Relaxed structures from a DFT study of SiCl3 adsorbed on Co/Si-terminated CoSi2(110)

They can include metastable forms and reference structures, such as a clean host or a free molecule. Learned potentials proposed many of the starting structures, and made any amorphous part.

A slab (Cl3Co30Si61), relaxed in rev-vdW-DF2 with the first 54 atoms held:
94
Lattice="11.3475 0 0 -3.7825 10.6985 0 0 0 25" pbc="T T F"
Co 0 0 6
Si 6.935 0.446 6
Si 9.456 1.337 6
Co 5.043 1.783 6
Si 0.63 2.229 6
Si 3.152 3.12 6
Co -1.261 3.566 6
Si 5.674 4.012 6
Si 8.195 4.904 6
Co 3.783 5.349 6
Si -0.63 5.795 6
Si 1.891 6.687 6
Co -2.522 7.132 6
Si 4.413 7.578 6
Si 6.935 8.47 6
Co 2.522 8.915 6
Si -1.891 9.361 6
Si 0.63 10.253 6
Si 1.261 0.446 7.891
Co 8.195 0.892 7.891
Si 3.783 1.337 7.891
Si 6.304 2.229 7.891
Co 1.891 2.675 7.891
Si 8.826 3.12 7.891
Si 0 4.012 7.891
Co 6.935 4.458 7.891
Si 2.522 4.904 7.891
Si 5.043 5.795 7.891
Co 0.63 6.241 7.891
Si 7.565 6.687 7.891
Si -1.261 7.578 7.891
Co 5.674 8.024 7.891
Si 1.261 8.47 7.891
Si 3.782 9.361 7.891
Co -0.63 9.807 7.891
Si 6.304 10.253 7.891
Co 0 0 9.783
Si 6.935 0.446 9.783
Si 9.456 1.337 9.783
Co 5.043 1.783 9.783
Si 0.63 2.229 9.783
Si 3.152 3.12 9.783
Co -1.261 3.566 9.783
Si 5.674 4.012 9.783
Si 8.195 4.904 9.783
Co 3.783 5.349 9.783
Si -0.63 5.795 9.783
Si 1.891 6.687 9.783
Co -2.522 7.132 9.783
Si 4.413 7.578 9.783
Si 6.935 8.47 9.783
Co 2.522 8.915 9.783
Si -1.891 9.361 9.783
Si 0.63 10.253 9.783
Co 8.196 0.899 11.62
Co 6.927 4.458 11.593
Co 0.634 6.241 11.614
Co 5.693 8.02 11.612
Si 1.249 0.438 11.686
Si 3.788 1.331 11.692
Si 6.3 2.232 11.702
Co 1.883 2.679 11.708
Si 8.835 3.121 11.7
Si -0.022 4.011 11.694
Si 2.535 4.925 11.703
Si 5.041 5.799 11.702
Si 7.599 6.698 11.738
Si -1.295 7.558 11.727
Si 1.287 8.46 11.703
Si 3.794 9.36 11.695
Co -0.635 9.789 11.692
Si 6.306 10.253 11.687
Si 0.504 2.223 13.502
Si 3.245 3.158 13.488
Si 8.081 4.84 13.499
Si -0.545 5.804 13.483
Si -1.967 9.33 13.516
Si 0.711 10.273 13.501
Co 7.539 10.697 13.545
Si 7.002 0.451 13.573
Si 9.405 1.356 13.57
Co 5.069 1.79 13.561
Si 5.723 4.053 13.598
Co 3.791 5.386 13.569
Si 1.866 6.68 13.569
Si 4.507 7.615 13.574
Si 6.889 8.442 13.578
Co 2.558 8.897 13.566
Co 10.039 3.65 13.662
Co 8.848 7.055 13.686
Si 9.828 4.259 15.812
Cl 9.045 6.391 16.014
Cl 8.466 3.267 17.03
Cl 0.198 4.404 16.983

A slab (Cl3Co30Si61), relaxed in rev-vdW-DF2 with the first 54 atoms held:
94
Lattice="11.3475 0 0 -3.7825 10.6985 0 0 0 25" pbc="T T F"
Co 0 0 6
Si 6.935 0.446 6
Si 9.456 1.337 6
Co 5.043 1.783 6
Si 0.63 2.229 6
Si 3.152 3.12 6
Co -1.261 3.566 6
Si 5.674 4.012 6
Si 8.195 4.904 6
Co 3.783 5.349 6
Si -0.63 5.795 6
Si 1.891 6.687 6
Co -2.522 7.132 6
Si 4.413 7.578 6
Si 6.935 8.47 6
Co 2.522 8.915 6
Si -1.891 9.361 6
Si 0.63 10.253 6
Si 1.261 0.446 7.891
Co 8.195 0.892 7.891
Si 3.783 1.337 7.891
Si 6.304 2.229 7.891
Co 1.891 2.675 7.891
Si 8.826 3.12 7.891
Si 0 4.012 7.891
Co 6.935 4.458 7.891
Si 2.522 4.904 7.891
Si 5.043 5.795 7.891
Co 0.63 6.241 7.891
Si 7.565 6.687 7.891
Si -1.261 7.578 7.891
Co 5.674 8.024 7.891
Si 1.261 8.47 7.891
Si 3.782 9.361 7.891
Co -0.63 9.807 7.891
Si 6.304 10.253 7.891
Co 0 0 9.783
Si 6.935 0.446 9.783
Si 9.456 1.337 9.783
Co 5.043 1.783 9.783
Si 0.63 2.229 9.783
Si 3.152 3.12 9.783
Co -1.261 3.566 9.783
Si 5.674 4.012 9.783
Si 8.195 4.904 9.783
Co 3.783 5.349 9.783
Si -0.63 5.795 9.783
Si 1.891 6.687 9.783
Co -2.522 7.132 9.783
Si 4.413 7.578 9.783
Si 6.935 8.47 9.783
Co 2.522 8.915 9.783
Si -1.891 9.361 9.783
Si 0.63 10.253 9.783
Co 1.889 2.685 11.606
Co 0.63 6.235 11.604
Co 5.659 8.02 11.647
Co -0.615 9.804 11.603
Si 1.274 0.451 11.677
Co 8.19 0.886 11.75
Si 3.767 1.337 11.686
Si 6.278 2.222 11.703
Si 8.824 3.118 11.664
Si -0.006 4.014 11.704
Co 6.928 4.459 11.746
Si 2.519 4.907 11.708
Si 5.014 5.801 11.706
Si 7.563 6.715 11.672
Si -1.253 7.577 11.679
Si 1.266 8.456 11.697
Si 3.762 9.341 11.703
Si 6.324 10.228 11.674
Si 9.606 1.366 13.447
Si 8.33 4.97 13.445
Si 6.787 0.389 13.478
Si 5.523 3.97 13.476
Co -2.499 7.16 13.532
Si 4.41 7.577 13.532
Si 6.957 8.475 13.522
Si -1.821 9.383 13.541
Co -3.737 10.692 13.531
Co 4.974 1.764 13.561
Si 0.695 2.248 13.58
Si 3.052 3.106 13.589
Co 10.076 3.562 13.598
Co 3.733 5.366 13.585
Si -0.569 5.825 13.587
Si 1.778 6.647 13.582
Co 2.497 8.868 13.578
Si 0.559 10.204 13.576
Si 9.426 3.33 15.712
Cl 8.77 1.366 16.274
Cl 7.694 4.455 16.286
Cl -0.544 3.803 17.191

A slab (Cl3Co30Si61), relaxed in rev-vdW-DF2 with the first 54 atoms held:
94
Lattice="11.3475 0 0 -3.7825 10.6985 0 0 0 25" pbc="T T F"
Co 0 0 6
Si 6.935 0.446 6
Si 9.456 1.337 6
Co 5.043 1.783 6
Si 0.63 2.229 6
Si 3.152 3.12 6
Co -1.261 3.566 6
Si 5.674 4.012 6
Si 8.195 4.904 6
Co 3.783 5.349 6
Si -0.63 5.795 6
Si 1.891 6.687 6
Co -2.522 7.132 6
Si 4.413 7.578 6
Si 6.935 8.47 6
Co 2.522 8.915 6
Si -1.891 9.361 6
Si 0.63 10.253 6
Si 1.261 0.446 7.891
Co 8.195 0.892 7.891
Si 3.783 1.337 7.891
Si 6.304 2.229 7.891
Co 1.891 2.675 7.891
Si 8.826 3.12 7.891
Si 0 4.012 7.891
Co 6.935 4.458 7.891
Si 2.522 4.904 7.891
Si 5.043 5.795 7.891
Co 0.63 6.241 7.891
Si 7.565 6.687 7.891
Si -1.261 7.578 7.891
Co 5.674 8.024 7.891
Si 1.261 8.47 7.891
Si 3.782 9.361 7.891
Co -0.63 9.807 7.891
Si 6.304 10.253 7.891
Co 0 0 9.783
Si 6.935 0.446 9.783
Si 9.456 1.337 9.783
Co 5.043 1.783 9.783
Si 0.63 2.229 9.783
Si 3.152 3.12 9.783
Co -1.261 3.566 9.783
Si 5.674 4.012 9.783
Si 8.195 4.904 9.783
Co 3.783 5.349 9.783
Si -0.63 5.795 9.783
Si 1.891 6.687 9.783
Co -2.522 7.132 9.783
Si 4.413 7.578 9.783
Si 6.935 8.47 9.783
Co 2.522 8.915 9.783
Si -1.891 9.361 9.783
Si 0.63 10.253 9.783
Co 8.19 0.877 11.618
Co 6.921 4.461 11.611
Co 0.629 6.238 11.616
Co 5.682 8.022 11.593
Si 1.257 0.444 11.691
Si 3.795 1.341 11.686
Si 6.302 2.23 11.686
Co 1.892 2.685 11.709
Si 8.812 3.117 11.694
Si -0.03 4.021 11.705
Si 2.54 4.913 11.694
Si 5.03 5.788 11.702
Si 7.572 6.684 11.707
Si -1.27 7.559 11.7
Si 1.302 8.476 11.726
Si 3.756 9.348 11.737
Co -0.616 9.8 11.696
Si 6.305 10.247 11.698
Co 5.065 1.8 13.543
Si 0.53 2.203 13.491
Si 3.252 3.192 13.505
Si 1.825 6.64 13.478
Si 4.546 7.595 13.503
Si -1.971 9.329 13.496
Si 0.718 10.276 13.513
Si 6.987 0.457 13.569
Si 9.387 1.328 13.576
Co 10.043 3.584 13.565
Si 5.704 4.064 13.58
Si 8.097 4.872 13.575
Si -0.614 5.804 13.565
Co 8.82 7.102 13.57
Si 6.883 8.434 13.596
Co 7.539 10.687 13.558
Co 3.762 5.442 13.664
Co 2.557 8.843 13.687
Si 3.532 6.043 15.813
Cl 2.815 8.201 16.013
Cl 2.086 5.088 16.972
Cl 5.206 6.112 17.046

A slab (Cl3Co30Si61), relaxed in rev-vdW-DF2 with the first 54 atoms held:
94
Lattice="11.3475 0 0 -3.7825 10.6985 0 0 0 25" pbc="T T F"
Co 0 0 6
Si 6.935 0.446 6
Si 9.456 1.337 6
Co 5.043 1.783 6
Si 0.63 2.229 6
Si 3.152 3.12 6
Co -1.261 3.566 6
Si 5.674 4.012 6
Si 8.195 4.904 6
Co 3.783 5.349 6
Si -0.63 5.795 6
Si 1.891 6.687 6
Co -2.522 7.132 6
Si 4.413 7.578 6
Si 6.935 8.47 6
Co 2.522 8.915 6
Si -1.891 9.361 6
Si 0.63 10.253 6
Si 1.261 0.446 7.891
Co 8.195 0.892 7.891
Si 3.783 1.337 7.891
Si 6.304 2.229 7.891
Co 1.891 2.675 7.891
Si 8.826 3.12 7.891
Si 0 4.012 7.891
Co 6.935 4.458 7.891
Si 2.522 4.904 7.891
Si 5.043 5.795 7.891
Co 0.63 6.241 7.891
Si 7.565 6.687 7.891
Si -1.261 7.578 7.891
Co 5.674 8.024 7.891
Si 1.261 8.47 7.891
Si 3.782 9.361 7.891
Co -0.63 9.807 7.891
Si 6.304 10.253 7.891
Co 0 0 9.783
Si 6.935 0.446 9.783
Si 9.456 1.337 9.783
Co 5.043 1.783 9.783
Si 0.63 2.229 9.783
Si 3.152 3.12 9.783
Co -1.261 3.566 9.783
Si 5.674 4.012 9.783
Si 8.195 4.904 9.783
Co 3.783 5.349 9.783
Si -0.63 5.795 9.783
Si 1.891 6.687 9.783
Co -2.522 7.132 9.783
Si 4.413 7.578 9.783
Si 6.935 8.47 9.783
Co 2.522 8.915 9.783
Si -1.891 9.361 9.783
Si 0.63 10.253 9.783
Co 1.888 2.685 11.606
Co 0.63 6.236 11.603
Co 5.659 8.021 11.647
Co -0.615 9.804 11.603
Si 1.274 0.452 11.676
Si 3.766 1.337 11.685
Si 6.278 2.223 11.703
Si 8.823 3.119 11.663
Si -0.006 4.014 11.703
Co 6.928 4.46 11.745
Si 2.519 4.908 11.708
Si 5.014 5.802 11.706
Si 7.563 6.716 11.672
Si -1.253 7.577 11.68
Si 1.265 8.457 11.697
Si 3.763 9.341 11.703
Si 6.324 10.229 11.674
Co 8.19 0.886 11.751
Si 9.607 1.368 13.447
Si 8.329 4.971 13.444
Si 6.785 0.389 13.476
Si 5.524 3.971 13.476
Co -2.5 7.161 13.534
Si 4.41 7.578 13.532
Si 6.957 8.476 13.521
Si -1.821 9.383 13.541
Co -3.737 10.693 13.53
Co 4.973 1.765 13.561
Si 0.694 2.249 13.58
Si 3.052 3.108 13.589
Co 10.075 3.564 13.596
Co 3.732 5.368 13.585
Si -0.569 5.826 13.586
Si 1.778 6.648 13.582
Co 2.496 8.87 13.577
Si 0.559 10.204 13.576
Si 9.428 3.315 15.708
Cl 8.792 1.33 16.245
Cl 7.69 4.416 16.299
Cl -0.545 3.776 17.194

A slab (Cl3Co30Si61), relaxed in rev-vdW-DF2 with the first 54 atoms held:
94
Lattice="11.3475 0 0 -3.7825 10.6985 0 0 0 25" pbc="T T F"
Co 0 0 6
Si 6.935 0.446 6
Si 9.456 1.337 6
Co 5.043 1.783 6
Si 0.63 2.229 6
Si 3.152 3.12 6
Co -1.261 3.566 6
Si 5.674 4.012 6
Si 8.195 4.904 6
Co 3.783 5.349 6
Si -0.63 5.795 6
Si 1.891 6.687 6
Co -2.522 7.132 6
Si 4.413 7.578 6
Si 6.935 8.47 6
Co 2.522 8.915 6
Si -1.891 9.361 6
Si 0.63 10.253 6
Si 1.261 0.446 7.891
Co 8.195 0.892 7.891
Si 3.783 1.337 7.891
Si 6.304 2.229 7.891
Co 1.891 2.675 7.891
Si 8.826 3.12 7.891
Si 0 4.012 7.891
Co 6.935 4.458 7.891
Si 2.522 4.904 7.891
Si 5.043 5.795 7.891
Co 0.63 6.241 7.891
Si 7.565 6.687 7.891
Si -1.261 7.578 7.891
Co 5.674 8.024 7.891
Si 1.261 8.47 7.891
Si 3.782 9.361 7.891
Co -0.63 9.807 7.891
Si 6.304 10.253 7.891
Co 0 0 9.783
Si 6.935 0.446 9.783
Si 9.456 1.337 9.783
Co 5.043 1.783 9.783
Si 0.63 2.229 9.783
Si 3.152 3.12 9.783
Co -1.261 3.566 9.783
Si 5.674 4.012 9.783
Si 8.195 4.904 9.783
Co 3.783 5.349 9.783
Si -0.63 5.795 9.783
Si 1.891 6.687 9.783
Co -2.522 7.132 9.783
Si 4.413 7.578 9.783
Si 6.935 8.47 9.783
Co 2.522 8.915 9.783
Si -1.891 9.361 9.783
Si 0.63 10.253 9.783
Co 8.18 0.895 11.603
Co 1.906 2.678 11.647
Co 6.935 4.463 11.604
Co 5.677 8.014 11.606
Si 1.241 0.47 11.674
Si 3.802 1.358 11.704
Si 6.299 2.242 11.697
Si 8.818 3.122 11.679
Si 0.002 3.983 11.672
Si 2.551 4.897 11.706
Si 5.046 5.792 11.708
Co 0.637 6.239 11.747
Si 7.571 6.685 11.703
Si -1.259 7.581 11.664
Si 1.287 8.476 11.703
Si 3.798 9.361 11.685
Co -0.625 9.813 11.749
Si 6.291 10.247 11.677
Si -0.764 5.729 13.445
Si -2.041 9.331 13.446
Co 11.303 0.006 13.531
Si 9.386 1.315 13.541
Si 0.608 2.223 13.522
Si 3.154 3.122 13.532
Co 10.064 3.538 13.532
Si 2.043 6.729 13.475
Si 0.778 10.31 13.478
Si 7.006 0.495 13.576
Co 5.068 1.83 13.578
Si 5.787 4.052 13.582
Si 8.134 4.873 13.586
Co 3.833 5.332 13.585
Co -2.511 7.136 13.598
Si 4.513 7.592 13.589
Si 6.87 8.45 13.58
Co 2.591 8.935 13.561
Si -1.858 7.366 15.71
Cl -0.112 6.254 16.273
Cl -1.22 9.333 16.28
Cl 8.125 6.87 17.194
